Relaxed structures from a DFT study of a vacancy of N beside a vacancy of N in free-standing monolayer h-BN

They can include metastable forms and reference structures, such as a clean host or a free molecule. Learned potentials proposed many of the starting structures, and made any amorphous part.

A slab (B81N79, charge +1, net moment 1 μB), relaxed in HSE06:
160
Lattice="22.4557 0 0 -11.2278 19.4472 0 0 0 16" pbc="T T F"
N 5.012 1.412 7.85
B -7.436 17.254 7.849
N -7.417 18.689 7.839
B -8.64 19.393 7.849
B -6.183 19.419 7.847
B 0.201 0.18 7.884
B 20.086 0.193 7.94
N 2.528 1.375 7.859
N 7.499 1.427 7.875
N 9.985 1.437 7.923
B 1.203 1.888 7.884
B 3.763 2.114 7.858
B 6.252 2.142 7.862
B 8.737 2.156 7.898
N 1.166 3.382 7.901
N 3.718 3.545 7.87
N 6.223 3.583 7.866
N 8.717 3.599 7.897
B -0.037 4.124 7.928
B 2.447 4.198 7.888
B 4.971 4.288 7.868
B 7.468 4.315 7.88
B 9.955 4.33 7.923
N -0.074 5.579 7.942
N 2.436 5.648 7.896
N 4.956 5.726 7.874
N 7.457 5.757 7.88
N 9.949 5.772 7.919
B 1.196 6.365 7.92
B 3.699 6.417 7.887
B 6.208 6.468 7.876
B 8.703 6.49 7.895
B 11.19 6.503 7.947
N 1.213 7.821 7.928
N 3.709 7.865 7.894
N 6.211 7.91 7.878
N 8.705 7.933 7.89
N 11.195 7.944 7.934
B 2.466 8.581 7.914
B 4.962 8.619 7.887
B 7.459 8.65 7.882
B 9.951 8.665 7.905
N 2.486 10.034 7.922
N 4.978 10.068 7.894
N 7.47 10.097 7.882
N 9.96 10.109 7.895
N 12.452 10.111 7.931
B 1.248 10.766 7.939
B 3.735 10.785 7.912
B 6.227 10.815 7.889
B 8.717 10.832 7.885
B 11.207 10.835 7.904
B 13.703 10.827 7.938
N -6.234 12.244 7.938
N 1.263 12.214 7.943
N 3.756 12.237 7.921
N 6.247 12.268 7.896
N 8.732 12.282 7.883
N 11.218 12.28 7.89
N 13.715 12.266 7.912
B -4.975 12.948 7.935
B -2.474 12.939 7.949
B 0.02 12.94 7.949
B -7.481 12.968 7.912
B 2.511 12.955 7.936
B 5.003 12.984 7.913
B 7.494 13.011 7.891
B 9.978 13.01 7.883
B 12.47 12.994 7.892
N -7.469 14.405 7.885
N -4.963 14.385 7.909
N -2.466 14.381 7.934
N 0.029 14.385 7.947
N 2.526 14.403 7.943
N 5.027 14.439 7.923
N 12.48 14.438 7.876
N 7.519 14.471 7.898
N 9.994 14.464 7.88
B -8.713 15.13 7.87
B -6.209 15.105 7.885
B -3.712 15.103 7.913
B -1.218 15.106 7.938
B 1.276 15.118 7.948
B 3.773 15.142 7.94
B 6.275 15.186 7.917
B 8.767 15.212 7.891
B 11.242 15.177 7.874
N -6.196 16.541 7.863
N -3.706 16.544 7.895
N -1.214 16.55 7.931
N -8.699 16.568 7.853
N 6.303 16.647 7.931
N 11.257 16.635 7.871
N 8.801 16.687 7.9
B -9.935 17.302 7.859
B -4.949 17.262 7.871
B -2.46 17.269 7.909
B 0.031 17.278 7.944
B 7.556 17.4 7.925
B 10.055 17.427 7.889
N -9.909 18.74 7.858
N -4.946 18.703 7.86
N -2.464 18.712 7.902
N 0.025 18.722 7.946
N 7.594 18.878 7.949
N 10.115 18.942 7.902
B -3.708 19.431 7.878
B -1.225 19.44 7.924
B 12.493 0.004 7.969
B 14.992 0.022 7.996
B 17.51 0.059 7.988
N 12.472 1.447 7.981
N 14.963 1.464 8.032
N 17.462 1.497 8.047
N 20.049 1.723 7.986
B 11.221 2.166 7.954
B 13.703 2.178 8.018
B -1.569 2.873 7.974
N 11.202 3.609 7.956
N 13.679 3.619 8.033
B 12.434 4.341 7.993
N 12.435 5.782 7.989
B -1.278 6.408 7.993
B 13.672 6.512 8.02
N -1.263 7.845 7.983
N -3.769 7.916 8.046
N 13.686 7.95 7.996
N 16.18 7.95 8.047
B -2.506 8.609 8.006
B -0.012 8.581 7.952
B 12.44 8.671 7.953
B 14.932 8.671 8.007
B 17.437 8.652 8.034
N -2.492 10.046 7.985
N 0 10.026 7.952
N -4.999 10.083 7.997
N 14.95 10.105 7.973
B -3.739 10.785 7.981
B -1.24 10.767 7.964
B 16.207 10.81 7.971
N -3.727 12.222 7.955
N -1.229 12.21 7.956
N 1.282 16.564 7.952
N 3.787 16.591 7.952
B 2.527 17.295 7.96
B 5.034 17.327 7.952
N 2.524 18.74 7.976
N 5.039 18.774 7.978
B 16.184 2.199 8.07
B 18.655 2.245 8.072
N 16.144 3.635 8.112
B 19.787 4.344 8.092
B 14.901 4.355 8.075
B 17.344 4.383 8.143
N -2.551 5.732 8.063
N 14.917 5.792 8.07
N 17.399 5.801 8.123
B 16.152 6.523 8.084
B 18.651 6.494 8.084
N 18.579 3.662 8.161

A slab (B81N79, charge +1, net moment 1 μB), relaxed in HSE06:
160
Lattice="22.4557 0 0 -11.2278 19.4472 0 0 0 16" pbc="T T F"
B 14.993 0.015 7.984
B 17.511 0.05 7.999
B 0.202 0.173 7.995
B 20.087 0.184 8.002
N 2.529 1.368 7.983
N 5.013 1.405 7.966
N 7.499 1.42 7.953
N 9.986 1.429 7.951
N 12.473 1.44 7.964
N 14.964 1.457 7.988
N 17.463 1.49 8.01
N 20.051 1.714 8.012
B 1.204 1.881 7.991
B 3.764 2.107 7.975
B 6.253 2.135 7.959
B 8.738 2.149 7.951
B 11.222 2.159 7.956
B 13.704 2.171 7.977
B 16.185 2.192 8.006
B 18.656 2.237 8.026
B -1.567 2.864 8.012
N 1.168 3.375 7.994
N 3.72 3.538 7.977
N 6.224 3.575 7.961
N 8.717 3.592 7.951
N 11.203 3.602 7.956
N 13.68 3.612 7.98
N 16.145 3.628 8.017
N 18.579 3.656 8.049
B -0.033 4.118 8.002
B 2.449 4.191 7.987
B 4.972 4.281 7.971
B 7.469 4.308 7.958
B 9.956 4.322 7.954
B 12.435 4.334 7.968
B 14.902 4.348 8
B 19.789 4.336 8.038
B 17.344 4.376 8.036
N -0.071 5.573 8.005
N 2.438 5.641 7.991
N -2.55 5.725 8.032
N 4.957 5.719 7.976
N 7.458 5.749 7.962
N 9.95 5.765 7.958
N 12.436 5.775 7.972
N 14.919 5.785 8.002
N 17.4 5.794 8.033
B -1.277 6.401 8.016
B 1.198 6.359 7.999
B 3.7 6.41 7.986
B 6.209 6.461 7.972
B 8.704 6.483 7.963
B 11.191 6.496 7.966
B 13.673 6.505 7.986
B 16.153 6.516 8.015
B 18.653 6.487 8.03
N -1.262 7.839 8.012
N 1.215 7.815 8.001
N -3.768 7.909 8.021
N 3.711 7.858 7.99
N 6.212 7.903 7.978
N 8.706 7.926 7.969
N 11.196 7.937 7.971
N 13.687 7.943 7.987
N 16.181 7.943 8.01
B -2.505 8.602 8.014
B -0.011 8.574 8.005
B 2.468 8.575 7.996
B 4.963 8.612 7.986
B 7.46 8.643 7.977
B 17.438 8.645 8.013
B 9.951 8.658 7.973
B 12.441 8.664 7.98
B 14.933 8.664 7.997
N -2.491 10.039 8.007
N 0.001 10.02 8.002
N 2.487 10.027 7.997
N -4.998 10.075 8.006
N 4.98 10.061 7.991
N 7.471 10.089 7.984
N 9.961 10.102 7.98
N 12.453 10.104 7.984
N 14.951 10.098 7.995
B -3.738 10.778 8.003
B -1.239 10.761 8.001
B 1.25 10.759 7.998
B 3.736 10.778 7.994
B 6.228 10.808 7.989
B 8.718 10.825 7.984
B 11.208 10.827 7.984
B 13.704 10.82 7.99
B 16.209 10.802 7.999
N -6.233 12.237 7.994
N -3.726 12.215 7.995
N -1.228 12.203 7.994
N 1.264 12.207 7.994
N 3.757 12.23 7.994
N 6.248 12.26 7.993
N 8.733 12.275 7.99
N 11.219 12.273 7.989
N 13.716 12.259 7.991
B -4.974 12.941 7.991
B -2.473 12.932 7.99
B 0.021 12.933 7.99
B 2.512 12.948 7.992
B -7.48 12.961 7.991
B 5.005 12.977 7.994
B 7.495 13.004 7.993
B 9.979 13.003 7.991
B 12.471 12.986 7.991
N -7.468 14.398 7.988
N -4.962 14.378 7.984
N -2.465 14.374 7.981
N 0.03 14.378 7.983
N 2.527 14.396 7.988
N 5.028 14.431 7.993
N 12.482 14.431 7.993
N 7.521 14.463 7.996
N 9.995 14.457 7.995
B -8.712 15.123 7.989
B -6.208 15.098 7.983
B -3.711 15.096 7.978
B -1.216 15.099 7.977
B 1.277 15.111 7.981
B 3.774 15.135 7.989
B 6.276 15.179 7.995
B 8.768 15.205 7.996
B 11.243 15.17 7.994
N -6.195 16.534 7.976
N -3.705 16.537 7.969
N -1.213 16.543 7.968
N -8.698 16.561 7.987
N 1.284 16.556 7.974
N 3.788 16.583 7.985
N 6.304 16.639 7.995
N 11.258 16.627 7.995
N 8.802 16.679 7.998
B -7.435 17.248 7.98
B -9.934 17.295 7.991
B -4.948 17.255 7.969
B -2.46 17.262 7.964
B 0.032 17.271 7.967
B 2.529 17.288 7.977
B 5.035 17.319 7.99
B 7.557 17.392 7.997
B 10.056 17.419 7.997
N -9.908 18.733 7.991
N -7.416 18.682 7.976
N -4.946 18.696 7.962
N -2.463 18.705 7.956
N 0.026 18.715 7.96
N 2.525 18.732 7.974
N 5.04 18.766 7.99
N 7.595 18.869 7.999
N 10.117 18.933 7.998
B -8.639 19.386 7.983
B -6.182 19.412 7.967
B -3.707 19.424 7.956
B -1.224 19.433 7.955
B 1.266 19.444 7.965

A slab (B81N79), relaxed in HSE06:
160
Lattice="22.4557 0 0 -11.2278 19.4472 0 0 0 16" pbc="T T F"
N 18.526 3.661 7.572
B 17.319 4.375 7.672
N 17.374 5.803 7.737
N 16.112 3.632 7.808
B 19.77 4.289 7.765
B 18.646 6.475 7.841
B 16.179 2.201 7.935
B 18.66 2.266 7.862
B 14.886 4.352 7.927
N -2.582 5.713 7.87
N 14.899 5.793 7.928
B 16.143 6.519 7.874
N 17.451 1.507 7.976
N -3.781 7.905 7.975
N 16.168 7.949 7.981
B 17.434 8.64 8.018
B 17.515 0.084 8.141
N 14.955 1.464 8.067
N 20.039 1.782 8.092
B 13.701 2.176 8.108
B -1.579 3.063 8.103
N 13.666 3.618 8.062
N 12.427 5.782 8.146
B -1.299 6.342 8.102
B 13.665 6.511 8.06
N 13.677 7.951 8.108
B -2.51 8.576 8.093
B 14.928 8.668 8.081
N -5.004 10.074 8.119
B 12.496 0.001 8.239
B 14.995 0.027 8.162
B 20.099 0.281 8.224
N 12.47 1.443 8.206
N 11.199 3.606 8.242
B 12.429 4.339 8.151
B 11.186 6.502 8.232
N -1.275 7.809 8.151
N 11.189 7.946 8.247
B -0.029 8.543 8.242
B 12.436 8.671 8.2
N -2.496 10.025 8.163
N 12.446 10.114 8.24
N 14.944 10.103 8.159
B -1.245 10.743 8.224
B -3.739 10.766 8.167
B 13.7 10.827 8.223
B 16.207 10.801 8.169
N -6.235 12.237 8.236
N -3.727 12.208 8.227
N 2.524 18.738 8.225
N 5.039 18.783 8.193
N 7.6 18.91 8.223
N 9.99 1.43 8.317
B 11.223 2.162 8.256
B -0.069 4.008 8.307
B 9.956 4.327 8.299
N -0.083 5.528 8.26
N 9.946 5.771 8.297
B 1.166 6.319 8.319
B 8.7 6.489 8.341
N 1.201 7.794 8.304
N 8.701 7.934 8.342
B 2.449 8.557 8.336
B 9.946 8.667 8.305
N -0.008 10.003 8.254
N 2.478 10.018 8.325
N 9.955 10.113 8.318
B 1.238 10.745 8.292
B 3.725 10.774 8.34
B 8.712 10.838 8.345
B 11.203 10.84 8.292
N -1.231 12.193 8.252
N 1.26 12.2 8.291
N 3.753 12.231 8.328
N 8.729 12.29 8.347
N 11.215 12.286 8.314
N 13.712 12.267 8.27
B -4.972 12.936 8.253
B -2.473 12.923 8.255
B 0.018 12.924 8.277
B 2.507 12.945 8.306
B -7.481 12.964 8.274
B 5 12.987 8.333
B 7.491 13.023 8.347
B 9.975 13.023 8.335
B 12.468 13 8.305
N -7.467 14.4 8.318
N -4.96 14.374 8.3
N -2.463 14.367 8.288
N 0.031 14.373 8.287
N 2.526 14.397 8.297
N 5.028 14.443 8.317
N 12.479 14.444 8.331
N 7.52 14.484 8.336
N 9.992 14.478 8.339
B -8.711 15.131 8.341
B -6.204 15.096 8.329
B -3.707 15.09 8.31
B -1.215 15.094 8.295
B 1.277 15.11 8.289
B 3.774 15.144 8.297
B 6.277 15.203 8.315
B 8.768 15.238 8.334
B 11.24 15.195 8.341
N -3.699 16.531 8.342
N -1.209 16.539 8.309
N 1.285 16.557 8.282
N 3.788 16.592 8.272
N 6.308 16.663 8.287
N 8.804 16.712 8.32
N 11.257 16.651 8.35
B -2.455 17.258 8.334
B 0.034 17.271 8.294
B 2.53 17.294 8.261
B 5.037 17.341 8.255
B 7.563 17.439 8.281
B 10.058 17.469 8.33
N -2.456 18.702 8.349
N 0.029 18.715 8.288
N 10.125 18.98 8.313
B -1.219 19.433 8.319
B 0.222 0.21 8.355
N 2.559 1.36 8.42
N 5.032 1.4 8.428
N 7.51 1.418 8.39
B 1.226 1.879 8.383
B 3.779 2.104 8.425
B 6.263 2.134 8.411
B 8.743 2.15 8.355
N 1.206 3.359 8.373
N 3.737 3.534 8.416
N 6.234 3.575 8.409
N 8.721 3.594 8.353
B 2.449 4.173 8.391
B 4.975 4.279 8.412
B 7.471 4.31 8.382
N 2.434 5.629 8.377
N 4.956 5.718 8.402
N 7.457 5.754 8.377
B 3.685 6.4 8.386
B 6.202 6.462 8.39
N 3.702 7.853 8.372
N 6.206 7.907 8.383
B 4.951 8.61 8.375
B 7.453 8.649 8.365
N 4.973 10.063 8.363
N 7.466 10.098 8.363
B 6.22 10.815 8.361
N 6.245 12.271 8.351
N -6.188 16.53 8.368
N -8.693 16.565 8.372
B -7.428 17.248 8.389
B -9.93 17.311 8.372
B -4.941 17.251 8.37
N -9.896 18.74 8.392
N -7.401 18.677 8.419
N -4.934 18.691 8.396
B -8.625 19.387 8.416
B -6.171 19.41 8.418
B -3.699 19.422 8.38

A slab (B81N79, charge -2, net moment 2 μB), relaxed in HSE06:
160
Lattice="22.4557 0 0 -11.2278 19.4472 0 0 0 16" pbc="T T F"
N 5.039 1.394 7.548
N -7.381 18.667 7.517
B -6.169 19.406 7.538
N 2.567 1.347 7.568
N 7.515 1.415 7.633
B 3.758 2.09 7.578
B 6.255 2.129 7.604
N 3.737 3.53 7.642
N 6.234 3.573 7.645
N -6.174 16.525 7.617
N -8.683 16.568 7.632
B -7.421 17.252 7.581
B -4.935 17.251 7.623
N -9.879 18.746 7.622
N -4.92 18.686 7.579
B -8.621 19.387 7.552
B -3.697 19.421 7.632
B 0.246 0.305 7.724
B 1.169 1.834 7.687
B 8.741 2.148 7.699
N 1.209 3.357 7.743
N 8.722 3.593 7.718
B 2.416 4.148 7.717
B 4.956 4.267 7.666
B 7.463 4.305 7.696
N 4.955 5.717 7.721
N 7.457 5.753 7.731
B 6.192 6.455 7.741
N -7.46 14.402 7.718
N -4.952 14.374 7.746
N 12.483 14.451 7.748
B -8.707 15.147 7.698
B -6.199 15.1 7.692
B -3.703 15.092 7.746
N -3.689 16.529 7.69
N 11.261 16.66 7.742
B -9.925 17.345 7.661
B -2.451 17.259 7.722
N -2.45 18.7 7.696
N 9.992 1.429 7.751
B 11.225 2.161 7.822
N 11.2 3.606 7.833
B 9.955 4.325 7.781
N 2.433 5.631 7.777
N 9.948 5.771 7.797
B 3.67 6.388 7.767
B 8.696 6.486 7.771
N 3.703 7.855 7.81
N 6.206 7.907 7.776
N 8.702 7.935 7.789
N 11.192 7.948 7.85
B 4.946 8.605 7.805
B 7.449 8.648 7.789
B 9.946 8.669 7.816
N 4.975 10.065 7.833
N 7.467 10.1 7.808
N 9.957 10.116 7.815
B 6.22 10.817 7.828
B 8.713 10.844 7.812
B 11.206 10.848 7.823
N -6.23 12.241 7.829
N 6.247 12.272 7.846
N 8.731 12.294 7.817
N 11.218 12.292 7.805
N 13.716 12.271 7.806
B -4.968 12.94 7.814
B -7.477 12.972 7.785
B 7.494 13.031 7.837
B 9.979 13.038 7.807
B 12.471 13.015 7.786
N -2.458 14.37 7.806
N 7.521 14.486 7.85
N 9.995 14.485 7.801
B -1.212 15.096 7.819
B 11.244 15.224 7.763
B 8.773 15.257 7.83
N -1.206 16.539 7.787
N 8.804 16.716 7.843
B 0.035 17.271 7.822
B 10.065 17.515 7.798
N 0.029 18.714 7.812
N 10.121 18.986 7.815
B -1.218 19.433 7.752
B 12.496 -0.001 7.87
B 20.106 0.292 7.941
N 12.47 1.441 7.884
B -0.089 3.974 7.881
B 12.435 4.336 7.917
N -0.076 5.556 7.93
N 12.43 5.782 7.92
B 1.158 6.314 7.863
B 11.189 6.501 7.854
N 1.207 7.809 7.889
B -0.024 8.55 7.939
B 2.448 8.556 7.858
B 12.441 8.674 7.884
N -0.003 10.018 7.924
N 2.482 10.026 7.878
N 12.449 10.117 7.853
N 14.949 10.106 7.908
B 1.242 10.75 7.9
B -3.733 10.77 7.931
B -1.24 10.75 7.926
B 3.726 10.775 7.864
B 13.705 10.834 7.856
B 16.213 10.805 7.9
N -3.723 12.214 7.865
N -1.227 12.203 7.89
N 1.263 12.207 7.897
N 3.754 12.233 7.88
B -2.47 12.927 7.855
B 0.02 12.929 7.884
B 2.509 12.947 7.891
B 5.001 12.988 7.871
N 0.032 14.377 7.862
N 2.525 14.397 7.892
N 5.025 14.44 7.887
B 1.278 15.111 7.874
B 3.774 15.144 7.897
B 6.278 15.206 7.88
N 1.282 16.555 7.866
N 3.781 16.587 7.909
N 6.299 16.655 7.905
B 2.529 17.293 7.896
B 5.036 17.338 7.927
B 7.563 17.444 7.9
N 2.518 18.733 7.912
B 14.995 0.022 7.974
B 17.516 0.077 8.025
N 14.95 1.459 8.037
B 13.707 2.173 7.977
N 13.668 3.616 8
B 13.675 6.509 7.993
N -1.269 7.834 8.01
N 13.681 7.952 7.953
B -2.501 8.582 8.033
B 14.938 8.667 7.977
N -2.492 10.039 7.963
N -4.999 10.079 7.958
N 5.026 18.772 7.972
N 7.582 18.893 7.956
N 20.023 1.751 8.064
B -1.536 3.12 8.056
B 14.9 4.347 8.12
N 14.905 5.792 8.108
B -1.285 6.346 8.062
N -3.775 7.915 8.115
N 16.174 7.951 8.069
B 17.445 8.639 8.052
N 17.442 1.495 8.161
B 16.191 2.193 8.158
N 16.115 3.63 8.242
B 16.16 6.512 8.165
B 18.668 6.47 8.24
B 18.685 2.252 8.25
B 19.815 4.274 8.32
N -2.572 5.731 8.253
N 17.38 5.804 8.303
B 17.344 4.364 8.369
N 18.531 3.658 8.483

A slab (B81N79, charge -1, net moment 1 μB), relaxed in HSE06:
160
Lattice="22.4557 0 0 -11.2278 19.4472 0 0 0 16" pbc="T T F"
N 2.565 1.362 7.592
N 5.037 1.402 7.566
N 7.513 1.42 7.631
B 3.777 2.109 7.589
B 6.263 2.137 7.604
N 3.742 3.537 7.631
N 6.237 3.578 7.629
B 4.972 4.28 7.646
N -6.187 16.533 7.643
B -7.429 17.253 7.617
B -4.941 17.255 7.642
N -9.895 18.744 7.65
N -7.399 18.679 7.567
N -4.932 18.694 7.601
B -8.628 19.394 7.593
B -6.172 19.414 7.57
B -3.699 19.426 7.638
B 0.216 0.222 7.725
N 9.99 1.432 7.745
B 1.226 1.898 7.686
B 8.745 2.153 7.691
N 1.221 3.362 7.727
N 8.723 3.596 7.703
B 2.438 4.17 7.698
B 7.471 4.312 7.675
N 2.438 5.635 7.747
N 4.959 5.722 7.687
N 7.46 5.756 7.7
B 3.678 6.398 7.732
B 6.2 6.462 7.704
B 8.701 6.49 7.743
N 6.208 7.91 7.731
B 7.453 8.651 7.747
N -7.465 14.403 7.729
N 12.481 14.448 7.742
B -8.71 15.137 7.708
B -6.204 15.101 7.707
B -3.708 15.095 7.747
B 11.241 15.203 7.749
N -3.699 16.535 7.695
N -8.692 16.568 7.657
N 11.258 16.654 7.735
B -9.932 17.32 7.678
B -2.455 17.262 7.718
N -2.456 18.705 7.693
B -1.219 19.436 7.745
B 11.225 2.163 7.822
N 11.201 3.607 7.835
B 9.958 4.328 7.772
N 9.949 5.773 7.782
B 1.157 6.318 7.833
B 11.191 6.503 7.85
N 3.705 7.858 7.767
N 8.703 7.936 7.755
N 11.193 7.948 7.839
B 2.448 8.559 7.818
B 4.949 8.61 7.759
B 9.949 8.668 7.791
N 2.481 10.026 7.834
N 4.975 10.066 7.783
N 7.468 10.101 7.761
N 9.957 10.116 7.785
N 12.449 10.116 7.846
B 3.725 10.777 7.816
B 6.22 10.817 7.779
B 8.713 10.841 7.772
B 11.206 10.843 7.803
N -6.233 12.242 7.836
N 3.753 12.235 7.832
N 6.246 12.273 7.796
N 8.73 12.292 7.776
N 11.217 12.289 7.782
N 13.714 12.27 7.805
B -4.971 12.941 7.817
B -2.473 12.929 7.843
B 2.507 12.949 7.849
B -7.479 12.968 7.79
B 5 12.989 7.822
B 7.492 13.027 7.791
B 9.977 13.028 7.775
B 12.47 13.005 7.776
N -4.959 14.379 7.752
N -2.464 14.374 7.796
N 0.029 14.379 7.836
N 5.026 14.443 7.84
N 7.52 14.485 7.806
N 9.994 14.48 7.772
B -1.216 15.099 7.801
B 1.276 15.113 7.843
B 6.276 15.205 7.836
B 8.768 15.246 7.795
N -1.211 16.543 7.773
N 1.28 16.558 7.84
N 8.804 16.712 7.811
B 0.033 17.274 7.804
B 10.058 17.484 7.78
N 0.026 18.717 7.801
N 10.128 18.979 7.798
B 12.495 0.002 7.862
B 20.09 0.301 7.913
N 12.469 1.443 7.886
B -0.101 3.985 7.857
B 12.435 4.338 7.929
N -0.076 5.55 7.902
N 12.43 5.783 7.932
N 1.206 7.806 7.854
B -0.026 8.552 7.91
B 12.441 8.672 7.884
N -0.004 10.017 7.895
N 14.948 10.106 7.92
B -3.736 10.772 7.931
B -1.242 10.751 7.906
B 1.24 10.751 7.863
B 13.704 10.83 7.857
B 16.211 10.804 7.91
N -3.727 12.216 7.862
N -1.23 12.204 7.87
N 1.261 12.208 7.86
B 0.018 12.93 7.856
N 2.524 14.4 7.853
B 3.772 15.146 7.856
N 3.782 16.59 7.874
N 6.302 16.658 7.865
B 2.527 17.295 7.87
B 5.034 17.34 7.893
B 7.559 17.443 7.864
N 2.518 18.736 7.896
N 5.028 18.775 7.946
N 7.587 18.897 7.921
B 14.993 0.025 7.961
B 17.512 0.08 7.996
N 14.951 1.46 8.037
N 20.026 1.749 8.028
B 13.704 2.175 7.985
B -1.536 3.119 8.017
N 13.667 3.617 8.02
B -1.289 6.349 8.034
B 13.674 6.51 8.012
N -1.269 7.831 7.987
N 13.681 7.953 7.968
B -2.503 8.584 8.022
B 14.936 8.667 7.994
N -2.494 10.039 7.954
N -5.001 10.081 7.968
N 17.444 1.496 8.135
B 14.897 4.349 8.14
N 14.905 5.793 8.133
N -3.776 7.915 8.116
N 16.173 7.952 8.089
B 17.443 8.641 8.064
B 16.187 2.196 8.152
B 18.678 2.255 8.212
N 16.116 3.63 8.249
N -2.572 5.73 8.219
B 16.157 6.515 8.183
B 18.664 6.472 8.229
B 19.812 4.278 8.272
N 17.381 5.804 8.305
N 18.535 3.658 8.434
B 17.341 4.367 8.356

A slab (B81N79, charge +2), relaxed in rev-vdW-DF2:
160
Lattice="22.5838 0 0 -11.2919 19.5581 0 0 0 16" pbc="T T F"
B 5.018 0 8.019
B 7.528 0.003 8.022
B 10.042 0.004 8.024
B 12.558 0.007 8.024
B 15.076 0.012 8.022
B 17.594 0.017 8.02
B 20.114 0.032 8.016
N 2.42 1.439 8.017
N 4.977 1.449 8.021
N 7.51 1.451 8.023
N 10.036 1.453 8.023
N 12.56 1.456 8.021
N 15.089 1.462 8.019
N 17.632 1.474 8.017
N 20.226 1.537 8.015
B 1.181 2.145 8.015
B -1.138 2.242 8.012
B 3.727 2.169 8.019
B 6.255 2.172 8.021
B 8.776 2.174 8.021
B 11.294 2.176 8.019
B 13.813 2.18 8.016
B 16.335 2.186 8.014
B 18.867 2.192 8.013
N 1.168 3.571 8.013
N 3.716 3.606 8.017
N 6.246 3.617 8.018
N 8.77 3.621 8.016
N 11.291 3.623 8.012
N 13.811 3.627 8.008
N 16.333 3.63 8.006
N 18.863 3.629 8.006
B -0.061 4.296 8.007
B 2.479 4.329 8.013
B 4.999 4.339 8.015
B 7.515 4.343 8.014
B 10.03 4.345 8.01
B 12.544 4.349 8.006
B 15.055 4.354 8.002
B 17.557 4.367 8.001
B 20.008 4.414 8.001
N -0.053 5.722 8.002
N -2.501 5.794 7.993
N 2.472 5.761 8.009
N 4.993 5.78 8.011
N 7.511 5.788 8.009
N 10.028 5.792 8.003
N 12.543 5.795 7.996
N 15.057 5.797 7.992
N 17.569 5.799 7.99
B -1.258 6.536 7.994
B 1.232 6.489 8.003
B 3.747 6.506 8.008
B 6.26 6.512 8.008
B 8.772 6.515 8.003
B 11.283 6.518 7.996
B 13.791 6.522 7.99
B 16.296 6.53 7.986
B 18.795 6.541 7.987
N 1.234 7.931 7.999
N 3.746 7.947 8.005
N -3.766 7.968 7.981
N -1.258 7.957 7.989
N 6.259 7.957 8.004
N 8.772 7.962 7.998
N 11.284 7.965 7.989
N 13.796 7.967 7.982
N 16.307 7.969 7.979
B -2.516 8.701 7.984
B 0 8.692 7.994
B 2.499 8.677 8.002
B 5.009 8.683 8.004
B 7.519 8.686 8
B 10.028 8.687 7.992
B 12.537 8.69 7.983
B 15.045 8.696 7.978
B 17.554 8.701 7.978
N -5.021 10.141 7.977
N -2.51 10.137 7.983
N 0 10.13 7.993
N 2.502 10.124 8.001
N 5.011 10.131 8.003
N 7.521 10.135 7.998
N 10.03 10.137 7.99
N 12.541 10.138 7.981
N 15.052 10.14 7.976
B -3.767 10.87 7.981
B -1.253 10.868 7.99
B 1.257 10.864 7.998
B 3.761 10.859 8.003
B 6.269 10.86 8.001
B 8.777 10.859 7.995
B 11.285 10.859 7.986
B 13.795 10.862 7.978
B 16.304 10.867 7.977
N -6.275 12.314 7.981
N -3.763 12.314 7.985
N -1.251 12.312 7.994
N 1.259 12.311 8.002
N 3.767 12.311 8.005
N 6.274 12.313 8.004
N 8.781 12.312 7.997
N 11.289 12.311 7.988
N 13.798 12.312 7.981
B -5.019 13.039 7.986
B -2.506 13.041 7.993
B 0.006 13.041 8.001
B 2.515 13.041 8.006
B 5.022 13.039 8.007
B 7.529 13.035 8.003
B 10.035 13.029 7.994
B 12.544 13.028 7.987
B 15.054 13.033 7.984
N -7.529 14.486 7.991
N -5.018 14.489 7.995
N -2.505 14.49 8.001
N 0.008 14.491 8.008
N 2.521 14.493 8.012
N 5.032 14.496 8.012
N 7.537 14.494 8.007
N 10.04 14.488 7.999
N 12.546 14.484 7.993
B -6.271 15.207 7.997
B -3.76 15.213 8.003
B -1.248 15.216 8.009
B 1.265 15.217 8.013
B 3.776 15.218 8.015
B 6.285 15.219 8.012
B 8.789 15.207 8.006
B 11.294 15.194 7.999
B 13.803 15.198 7.995
N -8.784 16.659 8.003
N -6.277 16.662 8.006
N -3.764 16.665 8.012
N -1.248 16.666 8.017
N 1.27 16.669 8.019
N 3.787 16.675 8.019
N 6.302 16.683 8.016
N 8.801 16.676 8.011
N 11.297 16.662 8.005
B -7.524 17.375 8.008
B -5.016 17.385 8.012
B -2.504 17.389 8.018
B 0.01 17.391 8.021
B 2.524 17.394 8.021
B 5.039 17.397 8.02
B 7.551 17.4 8.015
B 10.051 17.369 8.01
B 12.553 17.353 8.006
N -10.034 18.841 8.011
N -7.54 18.836 8.014
N -5.028 18.839 8.019
N -2.51 18.839 8.023
N 0.011 18.842 8.024
N 2.533 18.847 8.024
N 5.058 18.856 8.022
N 7.583 18.879 8.018
N 10.065 18.868 8.013
B -8.77 19.547 8.014
B 11.318 19.468 8.013
